Relaxed structures from a DFT study of gaseous Hf(CH2Ph)Cl3; name: (benzyl)trichlorohafnium

They can include metastable forms and fragments. An ion may have rearranged or come apart. Learned potentials proposed many of the starting structures.

The neutral form of Hf(CH2Ph)Cl3 (7 C, 3 Cl, 7 H and 1 Hf atoms, singlet), relaxed in ωB97X-D3(BJ):
18
pbc="F F F"
Hf 1.559 1.16 -0.992
C 0.397 -0.406 1.148
C -0.675 0.056 1.922
C -1.954 0.125 1.379
C -2.165 -0.281 0.055
C -1.107 -0.734 -0.722
C 0.202 -0.823 -0.191
C 1.373 -1.054 -1.067
H 1.395 -0.478 1.593
H -0.497 0.368 2.955
H -2.788 0.497 1.979
H -3.167 -0.224 -0.378
H -1.277 -1.03 -1.762
H 2.223 -1.543 -0.569
H 1.142 -1.521 -2.033
Cl 3.373 1.593 0.407
Cl 2.181 1.647 -3.182
Cl -0.215 2.648 -0.541

The cation of Hf(CH2Ph)Cl3 (7 C, 3 Cl, 7 H and 1 Hf atoms, charge +1, doublet), relaxed in ωB97X-D3(BJ):
18
pbc="F F F"
Hf 0.606 1.126 -1.017
C 0.73 -0.4 1.159
C 0.147 0.798 1.578
C -1.081 1.228 1.032
C -1.724 0.429 0.066
C -1.149 -0.772 -0.36
C 0.099 -1.23 0.174
C 0.725 -2.402 -0.313
H 1.698 -0.703 1.566
H 0.667 1.426 2.308
H -1.518 2.179 1.342
H -2.661 0.767 -0.384
H -1.642 -1.362 -1.137
H 1.696 -2.718 0.077
H 0.245 -3.01 -1.085
Cl 2.879 0.767 -0.934
Cl -0.047 0.471 -3.125
Cl 0.329 3.406 -0.947

The anion of Hf(CH2Ph)Cl3 (7 C, 3 Cl, 7 H and 1 Hf atoms, charge -1, doublet), relaxed in ωB97X-D3(BJ):
18
pbc="F F F"
Hf 1.352 1.095 -0.73
C 0.574 -0.414 0.945
C -0.417 0.101 1.858
C -1.74 0.185 1.499
C -2.175 -0.281 0.218
C -1.248 -0.788 -0.68
C 0.127 -0.89 -0.357
C 1.227 -1.1 -1.305
H 1.517 -0.802 1.356
H -0.093 0.448 2.844
H -2.468 0.614 2.194
H -3.228 -0.198 -0.068
H -1.568 -1.091 -1.684
H 2.057 -1.726 -0.937
H 0.945 -1.346 -2.339
Cl 2.481 2.256 1.088
Cl 3.116 1.494 -2.352
Cl -0.458 2.443 -1.551

The neutral form of Hf(CH2Ph)Cl2 (7 C, 2 Cl, 7 H and 1 Hf atoms, doublet), relaxed in ωB97X-D3(BJ):
17
pbc="F F F"
Hf 1.529 1.372 0.219
C -0.747 0.619 0.605
C -1.752 0.631 -0.407
C -1.766 -0.333 -1.384
C -0.776 -1.354 -1.363
C 0.157 -1.426 -0.352
C 0.163 -0.484 0.731
C 1.292 -0.366 1.642
H -0.847 1.316 1.451
H -2.496 1.432 -0.402
H -2.517 -0.315 -2.177
H -0.763 -2.107 -2.156
H 0.899 -2.229 -0.346
H 1.067 0.059 2.631
H 1.987 -1.211 1.683
Cl 1.837 3.381 1.39
Cl 2.734 1.014 -1.766

The cation of Hf(CH2Ph)Cl2 (7 C, 2 Cl, 7 H and 1 Hf atoms, charge +1, singlet), relaxed in ωB97X-D3(BJ):
17
pbc="F F F"
Hf -0.798 -0.821 -0.712
C 1.5 -0.153 0.117
C 1.006 -0.887 1.187
C -0.272 -0.589 1.734
C -0.83 0.684 1.432
C -0.347 1.427 0.364
C 0.702 0.894 -0.475
C 0.472 0.845 -1.88
H 2.389 -0.5 -0.417
H 1.541 -1.78 1.521
H -0.7 -1.212 2.522
H -1.73 1.018 1.958
H -0.895 2.309 0.021
H -0.167 1.608 -2.342
H 1.24 0.408 -2.529
Cl -3.028 -0.365 -1.057
Cl -0.083 -2.884 -1.443

The anion of Hf(CH2Ph)Cl2 (7 C, 2 Cl, 7 H and 1 Hf atoms, charge -1, singlet), relaxed in ωB97X-D3(BJ):
17
pbc="F F F"
Hf 1.227 0.807 -0.227
C -0.841 0.557 0.871
C -1.952 0.578 -0.114
C -1.674 0.078 -1.332
C -0.285 -0.469 -1.502
C 0.168 -1.254 -0.341
C -0.01 -0.652 0.922
C 1.178 -0.501 1.757
H -0.965 1.094 1.819
H -2.945 0.956 0.157
H -2.424 -0.011 -2.128
H -0.048 -0.893 -2.485
H 0.928 -2.035 -0.459
H 1.048 -0.057 2.754
H 1.912 -1.318 1.727
Cl 1.358 3.234 -0.313
Cl 3.326 -0.113 -1.104
